Relaxed surfaces of CaCdFeGaO5 (P212121)

Miller indices refer to the conventional cell with roughly a = 5.4 Å, b = 14.5 Å, c = 5.6 Å. A slab's termination, or an adsorbate's site, needn't be the most stable one. Unless it was free, the lattice is the bulk crystal's, which may come from another functional.

A (001) slab with O added as an adsorbate (8 Ca, 8 Cd, 8 Fe, 8 Ga and 41 O atoms), relaxed in r2SCAN+U with the first 20 atoms held:
73
Lattice="5.4387 0 0 0 14.4347 0 0 0 25.9395" pbc="T T F"
O 3.675 7.275 6.553
O 3.752 14.22 6.581
O 3.244 10.796 6.826
O 0.229 1.968 7.046
O 0.249 5.231 7.017
Cd 2.509 5.682 7.239
Ca 2.626 1.518 7.322
Ga 4.937 10.813 7.326
Cd 2.496 12.695 7.526
Fe 5.239 0.117 7.61
Fe 5.181 7.029 7.633
Ca 2.507 8.866 7.647
Ga 0.345 3.606 7.817
O 0.195 9.208 7.77
O 0.267 12.349 7.824
O 2.28 3.672 8.137
O 1.499 0.084 8.672
O 1.443 7.053 8.788
O 4.277 0.47 9.229
O 4.224 6.865 9.247
O 4.909 3.641 9.498
Ga 3.043 3.63 9.85
O 3.003 12.377 9.805
O 3.036 9.288 9.893
Cd 5.322 8.841 10.106
Ca 5.355 12.924 10.152
Fe 2.687 7.241 10.325
Fe 2.723 14.391 10.297
Cd 0.225 1.705 10.501
Ca 0.172 5.61 10.542
O 2.486 2.108 10.672
O 2.483 5.148 10.717
Ga 2.54 10.865 10.696
O 0.659 10.803 11.041
O 1.128 7.575 11.531
O 1.212 14.25 11.528
O 3.924 14.042 11.89
O 3.854 7.406 11.982
O 3.376 10.834 12.385
O 5.218 2.084 12.649
O 5.177 5.138 12.777
Ga 5.231 10.852 12.761
Ca 2.885 1.552 12.908
Cd 2.902 5.472 12.876
Fe 5.401 7.223 13.132
Ca 2.536 8.798 13.197
Fe 0.026 14.39 13.15
Cd 2.643 12.852 13.387
Ga 0.242 3.561 13.592
O 0.211 9.255 13.592
O 0.341 12.364 13.602
O 2.117 3.649 13.853
O 1.582 6.797 14.166
O 1.587 0.301 14.311
O 4.173 0.328 14.581
O 4.263 7.023 14.91
O 4.828 3.524 15.289
O 3.223 11.93 15.337
Ga 2.938 3.651 15.561
O 2.915 9.035 15.608
Fe 2.563 7.104 15.756
Cd 5.195 8.953 15.818
Fe 2.739 0.294 15.931
Ga 2.222 10.683 16.038
Ca 5.217 12.816 15.981
Ca 5.372 5.572 16.217
Cd 0.122 1.45 16.271
O 2.204 2.242 16.358
O 2.842 5.326 16.377
O 0.573 10.748 16.633
O 1.15 7.377 16.763
O 1.44 14.074 16.873
O 4.033 0.105 17.104

A (001) slab with O added as an adsorbate (8 Ca, 8 Cd, 8 Fe, 8 Ga and 41 O atoms), relaxed in r2SCAN+U with the first 20 atoms held:
73
Lattice="5.4387 0 0 0 14.4347 0 0 0 25.9395" pbc="T T F"
O 3.675 7.275 6.553
O 3.752 14.22 6.581
O 3.244 10.796 6.826
O 0.229 1.968 7.046
O 0.249 5.231 7.017
Cd 2.509 5.682 7.239
Ca 2.626 1.518 7.322
Ga 4.937 10.813 7.326
Cd 2.496 12.695 7.526
Fe 5.239 0.117 7.61
Fe 5.181 7.029 7.633
Ca 2.507 8.866 7.647
Ga 0.345 3.606 7.817
O 0.195 9.208 7.77
O 0.267 12.349 7.824
O 2.28 3.672 8.137
O 1.499 0.084 8.672
O 1.443 7.053 8.788
O 4.277 0.47 9.229
O 4.224 6.865 9.247
O 4.908 3.641 9.498
Ga 3.043 3.631 9.85
O 3.002 12.377 9.799
O 3.035 9.285 9.898
Cd 5.32 8.842 10.107
Ca 5.357 12.924 10.155
Fe 2.686 7.234 10.327
Fe 2.723 14.388 10.293
Cd 0.226 1.704 10.497
Ca 0.172 5.607 10.539
O 2.484 2.107 10.666
O 2.485 5.149 10.72
Ga 2.54 10.867 10.692
O 0.66 10.799 11.045
O 1.121 7.57 11.53
O 1.216 14.254 11.528
O 3.927 14.034 11.883
O 3.846 7.404 11.997
O 3.375 10.841 12.38
O 5.206 2.081 12.643
O 5.178 5.139 12.774
Ga 5.226 10.852 12.766
Ca 2.879 1.543 12.899
Cd 2.896 5.475 12.887
Fe 5.399 7.216 13.139
Fe 0.027 14.388 13.149
Ca 2.514 8.811 13.171
Cd 2.65 12.856 13.391
Ga 0.233 3.557 13.581
O 0.196 9.248 13.59
O 0.352 12.362 13.599
O 2.11 3.635 13.83
O 1.585 6.819 14.169
O 1.584 0.303 14.313
O 4.171 0.318 14.57
O 4.295 6.949 14.973
O 4.822 3.546 15.287
O 3.257 11.915 15.327
Ga 2.941 3.653 15.539
O 2.957 9.031 15.562
Fe 2.603 7.124 15.764
Cd 5.217 8.949 15.818
Fe 2.753 0.299 15.927
Ga 2.252 10.673 16.025
Ca 5.237 12.818 15.985
Ca 0.19 5.549 16.166
Cd 0.136 1.451 16.274
O 2.212 2.241 16.344
O 2.602 5.304 16.321
O 0.606 10.748 16.62
O 1.207 7.458 16.775
O 1.466 14.064 16.872
O 4.054 0.118 17.1

A (001) slab (8 Ca, 8 Cd, 8 Fe, 8 Ga and 40 O atoms), relaxed in r2SCAN+U with the first 20 atoms held:
72
Lattice="5.4387 0 0 0 14.4347 0 0 0 25.9395" pbc="T T F"
O 3.675 7.275 6.553
O 3.752 14.22 6.581
O 3.244 10.796 6.826
O 0.229 1.968 7.046
O 0.249 5.231 7.017
Cd 2.509 5.682 7.239
Ca 2.626 1.518 7.322
Ga 4.937 10.813 7.326
Cd 2.496 12.695 7.526
Fe 5.239 0.117 7.61
Fe 5.181 7.029 7.633
Ca 2.507 8.866 7.647
Ga 0.345 3.606 7.817
O 0.195 9.208 7.77
O 0.267 12.349 7.824
O 2.28 3.672 8.137
O 1.499 0.084 8.672
O 1.443 7.053 8.788
O 4.277 0.47 9.229
O 4.224 6.865 9.247
O 4.908 3.645 9.502
O 3.002 12.38 9.814
Ga 3.041 3.652 9.854
O 3.062 9.301 9.894
Cd 5.339 8.811 10.113
Ca 5.345 12.908 10.129
Fe 2.703 14.392 10.268
Fe 2.701 7.241 10.355
Cd 0.214 1.724 10.496
Ca 0.176 5.635 10.564
O 2.474 2.111 10.656
Ga 2.547 10.856 10.702
O 2.495 5.142 10.767
O 0.663 10.812 11.015
O 1.159 7.589 11.537
O 1.184 14.243 11.495
O 3.886 14.06 11.888
O 3.898 7.409 11.973
O 3.378 10.867 12.414
O 5.19 2.083 12.672
Ga 5.259 10.811 12.728
O 5.211 5.118 12.768
Ca 2.88 1.578 12.862
Cd 2.942 5.481 12.947
Fe 5.413 14.403 13.09
Fe 5.425 7.241 13.189
Ca 2.59 8.78 13.254
Cd 2.62 12.852 13.337
Ga 0.302 3.571 13.582
O 0.258 9.269 13.6
O 0.345 12.35 13.559
O 2.171 3.558 13.909
O 1.494 0.363 14.199
O 1.615 6.801 14.184
O 4.153 0.16 14.642
O 4.319 7.032 14.868
O 4.961 3.588 15.301
O 3.041 9.326 15.531
Ga 3.034 3.613 15.609
O 2.922 12.455 15.675
Fe 2.455 0.191 15.808
Fe 2.602 7.122 15.806
Ca 5.232 12.783 15.805
Cd 5.254 8.95 15.898
Ga 2.245 10.83 16.085
Cd 5.215 1.548 16.182
Ca 0.181 5.663 16.177
O 2.973 1.984 16.412
O 2.629 5.199 16.37
O 0.559 10.852 16.601
O 1.144 7.513 16.86
O 0.943 14.395 16.885

A (001) slab with O2H added as an adsorbate (8 Ca, 8 Cd, 8 Fe, 8 Ga, 1 H and 42 O atoms, net moment 3 μB), relaxed in r2SCAN+U with the first 20 atoms held:
75
Lattice="5.4387 0 0 0 14.4347 0 0 0 25.9395" pbc="T T F"
O 3.675 7.275 6.553
O 3.752 14.22 6.581
O 3.244 10.796 6.826
O 0.229 1.968 7.046
O 0.249 5.231 7.017
Cd 2.509 5.682 7.239
Ca 2.626 1.518 7.322
Ga 4.937 10.813 7.326
Cd 2.496 12.695 7.526
Fe 5.239 0.117 7.61
Fe 5.181 7.029 7.633
Ca 2.507 8.866 7.647
Ga 0.345 3.606 7.817
O 0.195 9.208 7.77
O 0.267 12.349 7.824
O 2.28 3.672 8.137
O 1.499 0.084 8.672
O 1.443 7.053 8.788
O 4.277 0.47 9.229
O 4.224 6.865 9.247
O 4.907 3.641 9.502
O 3 12.384 9.833
Ga 3.039 3.646 9.857
O 3.052 9.303 9.867
Cd 5.328 8.818 10.11
Ca 5.349 12.911 10.136
Fe 2.692 7.253 10.344
Fe 2.713 14.405 10.278
Cd 0.225 1.717 10.489
Ca 0.169 5.634 10.561
O 2.484 2.103 10.669
Ga 2.535 10.842 10.693
O 2.482 5.142 10.751
O 0.65 10.819 11.018
O 1.151 7.591 11.535
O 1.208 14.221 11.518
O 3.885 7.439 11.945
O 3.917 14.082 11.908
O 3.361 10.831 12.402
O 5.246 2.059 12.654
Ga 5.239 10.822 12.734
O 5.162 5.119 12.764
Ca 2.903 1.573 12.909
Cd 2.914 5.514 12.921
Fe 0.007 14.406 13.126
Fe 5.406 7.289 13.157
Cd 2.56 12.83 13.218
Ca 2.615 8.767 13.323
Ga 0.29 3.575 13.547
O 0.274 9.288 13.603
O 0.27 12.371 13.569
O 2.157 3.6 13.865
O 1.61 0.271 14.241
O 1.534 6.751 14.191
O 4.234 0.366 14.713
O 4.196 7.158 14.773
O 4.926 3.514 15.261
Ga 3.024 3.573 15.55
O 2.949 12.51 15.471
O 3.027 9.41 15.568
Fe 2.678 0.044 15.841
Fe 2.51 7.059 15.807
Cd 5.229 8.997 15.91
Ca 5.224 12.856 15.872
Ga 2.234 10.933 16.04
Cd 0.226 1.571 16.102
Ca 5.323 5.691 16.079
O 2.473 2.007 16.305
O 2.922 5.209 16.349
O 0.563 10.904 16.585
O 1.028 7.431 16.819
O 1.291 14.207 16.808
O 3.829 14.21 17.293
H 3.423 1.577 17.644
O 4.23 1.039 17.88

A (001) slab with O2H added as an adsorbate (8 Ca, 8 Cd, 8 Fe, 8 Ga, 1 H and 42 O atoms, net moment 1 μB), relaxed in r2SCAN+U with the first 20 atoms held:
75
Lattice="5.4387 0 0 0 14.4347 0 0 0 25.9395" pbc="T T F"
O 3.675 7.275 6.553
O 3.752 14.22 6.581
O 3.244 10.796 6.826
O 0.229 1.968 7.046
O 0.249 5.231 7.017
Cd 2.509 5.682 7.239
Ca 2.626 1.518 7.322
Ga 4.937 10.813 7.326
Cd 2.496 12.695 7.526
Fe 5.239 0.117 7.61
Fe 5.181 7.029 7.633
Ca 2.507 8.866 7.647
Ga 0.345 3.606 7.817
O 0.195 9.208 7.77
O 0.267 12.349 7.824
O 2.28 3.672 8.137
O 1.499 0.084 8.672
O 1.443 7.053 8.788
O 4.277 0.47 9.229
O 4.224 6.865 9.247
O 4.907 3.637 9.503
O 2.997 12.399 9.831
Ga 3.037 3.648 9.858
O 3.056 9.305 9.863
Cd 5.327 8.805 10.114
Ca 5.35 12.913 10.132
Fe 2.694 7.244 10.344
Fe 2.709 14.416 10.279
Cd 0.213 1.735 10.506
Ca 0.174 5.638 10.558
O 2.487 2.105 10.678
O 2.484 5.145 10.744
Ga 2.532 10.849 10.675
O 0.649 10.814 10.993
O 1.156 7.588 11.531
O 1.19 14.259 11.517
O 3.895 7.433 11.945
O 3.887 14.081 11.929
O 3.359 10.832 12.381
O 5.227 2.043 12.698
O 5.166 5.11 12.741
Ga 5.233 10.802 12.705
Ca 2.864 1.576 12.928
Cd 2.917 5.517 12.922
Fe 5.437 14.401 13.094
Fe 5.401 7.242 13.187
Ca 2.575 8.765 13.247
Cd 2.6 12.792 13.291
O 0.285 12.367 13.502
Ga 0.256 3.584 13.577
O 0.251 9.279 13.59
O 2.127 3.622 13.827
O 1.585 6.809 14.174
O 1.582 0.204 14.288
O 4.213 0.34 14.742
O 4.286 7.018 14.821
O 4.858 3.553 15.286
O 3.043 9.257 15.547
O 3.058 12.35 15.486
Ga 2.951 3.655 15.556
Fe 2.563 7.134 15.801
Ca 5.292 12.775 15.769
Fe 2.671 0.172 15.88
Cd 5.251 8.962 15.89
Ga 2.307 10.815 16.041
Cd 0.131 1.582 16.157
O 2.317 2.116 16.234
Ca 0.098 5.662 16.18
O 2.643 5.24 16.364
O 0.623 10.858 16.55
O 1.081 7.495 16.847
O 1.289 14.175 16.9
O 3.933 0.436 17.437
O 4.518 13.695 18.001
H 0.054 13.924 17.963

A (001) slab with O2H added as an adsorbate (8 Ca, 8 Cd, 8 Fe, 8 Ga, 1 H and 42 O atoms, net moment 3 μB), relaxed in r2SCAN+U with the first 20 atoms held:
75
Lattice="5.4387 0 0 0 14.4347 0 0 0 25.9395" pbc="T T F"
O 3.675 7.275 6.553
O 3.752 14.22 6.581
O 3.244 10.796 6.826
O 0.229 1.968 7.046
O 0.249 5.231 7.017
Cd 2.509 5.682 7.239
Ca 2.626 1.518 7.322
Ga 4.937 10.813 7.326
Cd 2.496 12.695 7.526
Fe 5.239 0.117 7.61
Fe 5.181 7.029 7.633
Ca 2.507 8.866 7.647
Ga 0.345 3.606 7.817
O 0.195 9.208 7.77
O 0.267 12.349 7.824
O 2.28 3.672 8.137
O 1.499 0.084 8.672
O 1.443 7.053 8.788
O 4.277 0.47 9.229
O 4.224 6.865 9.247
O 4.907 3.639 9.502
O 2.994 12.389 9.825
Ga 3.038 3.642 9.858
O 3.054 9.298 9.869
Cd 5.332 8.805 10.109
Ca 5.348 12.912 10.136
Fe 2.695 7.25 10.349
Fe 2.71 14.413 10.275
Cd 0.217 1.728 10.497
Ca 0.175 5.634 10.557
O 2.484 2.101 10.674
O 2.486 5.144 10.741
Ga 2.528 10.845 10.676
O 0.645 10.806 10.994
O 1.153 7.58 11.534
O 1.202 14.247 11.521
O 3.902 14.072 11.901
O 3.89 7.434 11.968
O 3.351 10.838 12.385
O 5.225 2.052 12.673
Ga 5.228 10.796 12.707
O 5.174 5.125 12.76
Ca 2.86 1.545 12.931
Cd 2.917 5.507 12.911
Fe 5.43 14.398 13.095
Fe 5.414 7.253 13.184
Ca 2.589 8.787 13.287
Cd 2.579 12.812 13.256
O 0.27 12.357 13.507
Ga 0.266 3.576 13.557
O 0.256 9.268 13.587
O 2.137 3.603 13.808
O 1.599 6.8 14.178
O 1.576 0.188 14.289
O 4.199 0.358 14.676
O 4.304 7.044 14.873
O 4.883 3.538 15.281
Ga 2.98 3.577 15.521
O 3.109 9.422 15.514
O 3.009 12.534 15.513
Fe 2.602 7.065 15.798
Ca 5.293 12.833 15.771
Fe 2.684 0.109 15.878
Cd 5.295 8.993 15.903
Ga 2.324 10.933 16.048
Cd 0.15 1.527 16.083
O 2.373 1.995 16.162
Ca 0.16 5.648 16.152
O 2.589 5.149 16.333
O 0.638 10.912 16.548
O 1.148 7.503 16.831
O 1.321 14.202 16.892
O 3.906 0.349 17.324
O 4.416 13.567 17.949
H 5.335 13.845 18.148

A (001) slab with O2H added as an adsorbate (8 Ca, 8 Cd, 8 Fe, 8 Ga, 1 H and 42 O atoms, net moment 1 μB), relaxed in r2SCAN+U with the first 20 atoms held:
75
Lattice="5.4387 0 0 0 14.4347 0 0 0 25.9395" pbc="T T F"
O 3.675 7.275 6.553
O 3.752 14.22 6.581
O 3.244 10.796 6.826
O 0.229 1.968 7.046
O 0.249 5.231 7.017
Cd 2.509 5.682 7.239
Ca 2.626 1.518 7.322
Ga 4.937 10.813 7.326
Cd 2.496 12.695 7.526
Fe 5.239 0.117 7.61
Fe 5.181 7.029 7.633
Ca 2.507 8.866 7.647
Ga 0.345 3.606 7.817
O 0.195 9.208 7.77
O 0.267 12.349 7.824
O 2.28 3.672 8.137
O 1.499 0.084 8.672
O 1.443 7.053 8.788
O 4.277 0.47 9.229
O 4.224 6.865 9.247
O 4.907 3.642 9.504
O 2.999 12.395 9.835
Ga 3.037 3.658 9.857
O 3.058 9.308 9.851
Cd 5.327 8.816 10.119
Ca 5.348 12.909 10.131
Fe 2.697 7.251 10.342
Fe 2.704 14.408 10.272
Cd 0.21 1.731 10.506
Ca 0.171 5.641 10.572
O 2.476 2.11 10.662
Ga 2.542 10.842 10.685
O 2.487 5.146 10.766
O 0.66 10.828 11.014
O 1.172 7.606 11.54
O 1.193 14.238 11.527
O 3.913 7.442 11.919
O 3.885 14.096 11.916
O 3.381 10.815 12.379
O 5.232 2.061 12.69
Ga 5.25 10.83 12.731
O 5.187 5.102 12.76
Ca 2.89 1.611 12.883
Cd 2.941 5.535 12.946
Fe 5.414 14.399 13.11
Fe 5.42 7.286 13.164
Cd 2.563 12.807 13.235
Ca 2.627 8.749 13.301
O 0.266 12.404 13.546
Ga 0.319 3.577 13.586
O 0.288 9.312 13.621
O 2.19 3.611 13.896
O 1.542 6.77 14.203
O 1.543 0.372 14.263
O 4.152 0.251 14.717
O 4.203 7.138 14.711
O 5 3.554 15.301
O 2.915 12.248 15.345
Ga 3.051 3.675 15.587
O 2.945 9.214 15.648
Fe 2.547 0.209 15.79
Fe 2.488 7.144 15.834
Cd 5.175 8.961 15.918
Ca 5.117 12.771 15.864
Ga 2.173 10.787 16.043
Ca 5.319 5.72 16.092
Cd 5.193 1.564 16.303
O 2.895 2.082 16.394
O 2.954 5.303 16.375
O 0.507 10.854 16.615
O 1.098 14.403 16.829
O 0.981 7.437 16.857
O 3.68 14.068 17.26
O 3.01 13.256 18.211
H 2.118 13.681 18.195

A (001) slab with O2H added as an adsorbate (8 Ca, 8 Cd, 8 Fe, 8 Ga, 1 H and 42 O atoms, net moment 1 μB), relaxed in r2SCAN+U with the first 20 atoms held:
75
Lattice="5.4387 0 0 0 14.4347 0 0 0 25.9395" pbc="T T F"
O 3.675 7.275 6.553
O 3.752 14.22 6.581
O 3.244 10.796 6.826
O 0.229 1.968 7.046
O 0.249 5.231 7.017
Cd 2.509 5.682 7.239
Ca 2.626 1.518 7.322
Ga 4.937 10.813 7.326
Cd 2.496 12.695 7.526
Fe 5.239 0.117 7.61
Fe 5.181 7.029 7.633
Ca 2.507 8.866 7.647
Ga 0.345 3.606 7.817
O 0.195 9.208 7.77
O 0.267 12.349 7.824
O 2.28 3.672 8.137
O 1.499 0.084 8.672
O 1.443 7.053 8.788
O 4.277 0.47 9.229
O 4.224 6.865 9.247
O 4.907 3.643 9.502
O 3.001 12.397 9.842
Ga 3.037 3.658 9.857
O 3.054 9.314 9.852
Cd 5.323 8.817 10.123
Ca 5.353 12.908 10.128
Fe 2.692 7.25 10.337
Fe 2.71 14.406 10.28
Cd 0.223 1.733 10.489
Ca 0.164 5.641 10.575
O 2.488 2.106 10.665
Ga 2.539 10.844 10.692
O 2.48 5.147 10.754
O 0.657 10.831 11.023
O 1.167 7.602 11.539
O 1.193 14.241 11.518
O 3.908 7.449 11.909
O 3.887 14.088 11.943
O 3.376 10.815 12.392
O 5.25 2.044 12.672
Ga 5.247 10.835 12.741
O 5.149 5.098 12.761
Ca 2.891 1.619 12.892
Cd 2.915 5.541 12.936
Fe 5.438 14.404 13.099
Fe 5.404 7.29 13.162
Ca 2.619 8.737 13.298
Cd 2.581 12.783 13.271
Ga 0.268 3.57 13.582
O 0.285 9.311 13.618
O 0.273 12.403 13.562
O 2.136 3.637 13.855
O 1.52 6.77 14.199
O 1.613 0.267 14.263
O 4.18 7.135 14.695
O 4.244 0.402 14.751
O 4.869 3.497 15.285
O 3.047 12.26 15.406
Ga 2.962 3.67 15.577
O 2.957 9.209 15.641
Fe 2.668 0.234 15.788
Fe 2.469 7.139 15.83
Cd 5.186 8.974 15.91
Ca 5.224 12.817 15.895
Ga 2.229 10.802 16.026
Ca 5.285 5.702 16.062
Cd 0.136 1.585 16.254
O 2.305 2.17 16.301
O 2.933 5.307 16.364
O 0.56 10.866 16.584
O 0.951 7.423 16.841
O 1.367 14.21 16.878
O 3.972 0.02 17.18
H 2.485 14.16 18.262
O 3.451 14.18 18.484

A (001) slab with O2H added as an adsorbate (8 Ca, 8 Cd, 8 Fe, 8 Ga, 1 H and 42 O atoms, net moment 1 μB), relaxed in r2SCAN+U with the first 20 atoms held:
75
Lattice="5.4387 0 0 0 14.4347 0 0 0 25.9395" pbc="T T F"
O 3.675 7.275 6.553
O 3.752 14.22 6.581
O 3.244 10.796 6.826
O 0.229 1.968 7.046
O 0.249 5.231 7.017
Cd 2.509 5.682 7.239
Ca 2.626 1.518 7.322
Ga 4.937 10.813 7.326
Cd 2.496 12.695 7.526
Fe 5.239 0.117 7.61
Fe 5.181 7.029 7.633
Ca 2.507 8.866 7.647
Ga 0.345 3.606 7.817
O 0.195 9.208 7.77
O 0.267 12.349 7.824
O 2.28 3.672 8.137
O 1.499 0.084 8.672
O 1.443 7.053 8.788
O 4.277 0.47 9.229
O 4.224 6.865 9.247
O 4.908 3.639 9.503
O 3.002 12.394 9.839
Ga 3.039 3.653 9.857
O 3.055 9.309 9.856
Cd 5.324 8.817 10.12
Ca 5.349 12.911 10.13
Fe 2.694 7.248 10.34
Fe 2.709 14.411 10.281
Cd 0.221 1.723 10.499
Ca 0.17 5.639 10.562
O 2.487 2.106 10.671
Ga 2.537 10.844 10.687
O 2.483 5.143 10.759
O 0.656 10.829 11.022
O 1.163 7.601 11.536
O 1.195 14.226 11.521
O 3.902 7.444 11.917
O 3.899 14.092 11.928
O 3.371 10.822 12.392
O 5.254 2.055 12.677
O 5.16 5.111 12.746
Ga 5.244 10.832 12.739
Ca 2.911 1.618 12.906
Cd 2.92 5.527 12.939
Fe 5.431 14.402 13.124
Fe 5.404 7.282 13.159
Cd 2.561 12.798 13.219
Ca 2.61 8.744 13.287
Ga 0.278 3.586 13.57
O 0.278 9.303 13.61
O 0.27 12.392 13.571
O 2.141 3.622 13.896
O 1.624 0.291 14.232
O 1.53 6.766 14.193
O 4.229 0.369 14.746
O 4.192 7.133 14.716
O 4.887 3.536 15.267
O 2.977 12.328 15.421
Ga 2.986 3.66 15.602
O 2.958 9.253 15.605
Fe 2.635 0.06 15.79
Fe 2.481 7.138 15.82
Cd 5.184 8.969 15.9
Ca 5.175 12.804 15.906
Ga 2.2 10.822 16.019
Ca 5.295 5.708 16.099
Cd 0.206 1.628 16.169
O 2.402 2.155 16.404
O 2.935 5.304 16.38
O 0.537 10.857 16.589
O 0.976 7.438 16.838
O 1.237 14.201 16.771
O 3.768 14.199 17.335
H 3.362 1.608 17.577
O 4.171 1.055 17.844

A (001) slab (8 Ca, 8 Cd, 8 Fe, 8 Ga and 40 O atoms), relaxed in r2SCAN+U with the first 20 atoms held:
72
Lattice="5.4387 0 0 0 14.4347 0 0 0 25.9395" pbc="T T F"
O 3.675 7.275 6.553
O 3.752 14.22 6.581
O 3.244 10.796 6.826
O 0.229 1.968 7.046
O 0.249 5.231 7.017
Cd 2.509 5.682 7.239
Ca 2.626 1.518 7.322
Ga 4.937 10.813 7.326
Cd 2.496 12.695 7.526
Fe 5.239 0.117 7.61
Fe 5.181 7.029 7.633
Ca 2.507 8.866 7.647
Ga 0.345 3.606 7.817
O 0.195 9.208 7.77
O 0.267 12.349 7.824
O 2.28 3.672 8.137
O 1.499 0.084 8.672
O 1.443 7.053 8.788
O 4.277 0.47 9.229
O 4.224 6.865 9.247
O 4.908 3.647 9.502
O 3.004 12.378 9.823
Ga 3.039 3.654 9.856
O 3.063 9.307 9.884
Cd 5.338 8.814 10.11
Ca 5.348 12.906 10.126
Fe 2.705 14.389 10.272
Fe 2.7 7.249 10.35
Cd 0.219 1.724 10.49
Ca 0.171 5.635 10.57
O 2.476 2.113 10.66
Ga 2.551 10.851 10.713
O 2.49 5.143 10.771
O 0.664 10.816 11.014
O 1.164 7.595 11.541
O 1.184 14.238 11.495
O 3.902 7.422 11.945
O 3.884 14.065 11.897
O 3.384 10.854 12.427
O 5.207 2.08 12.666
Ga 5.271 10.818 12.728
O 5.197 5.112 12.778
Ca 2.891 1.589 12.867
Cd 2.938 5.502 12.95
Fe 5.42 14.409 13.091
Fe 5.425 7.274 13.163
Ca 2.63 8.756 13.31
Cd 2.622 12.852 13.341
Ga 0.32 3.567 13.578
O 0.286 9.288 13.61
O 0.345 12.359 13.563
O 2.188 3.578 13.933
O 1.498 0.375 14.2
O 1.558 6.762 14.205
O 4.153 0.168 14.654
O 4.218 7.149 14.759
O 4.995 3.55 15.294
Ga 3.064 3.619 15.618
O 2.985 9.309 15.616
O 2.91 12.447 15.675
Fe 2.453 0.205 15.81
Fe 2.522 7.114 15.826
Ca 5.219 12.79 15.805
Cd 5.217 8.966 15.904
Ca 5.35 5.71 16.099
Ga 2.214 10.842 16.118
Cd 5.22 1.544 16.203
O 2.964 1.999 16.428
O 2.953 5.262 16.379
O 0.522 10.859 16.62
O 1.033 7.44 16.853
O 0.947 14.387 16.889
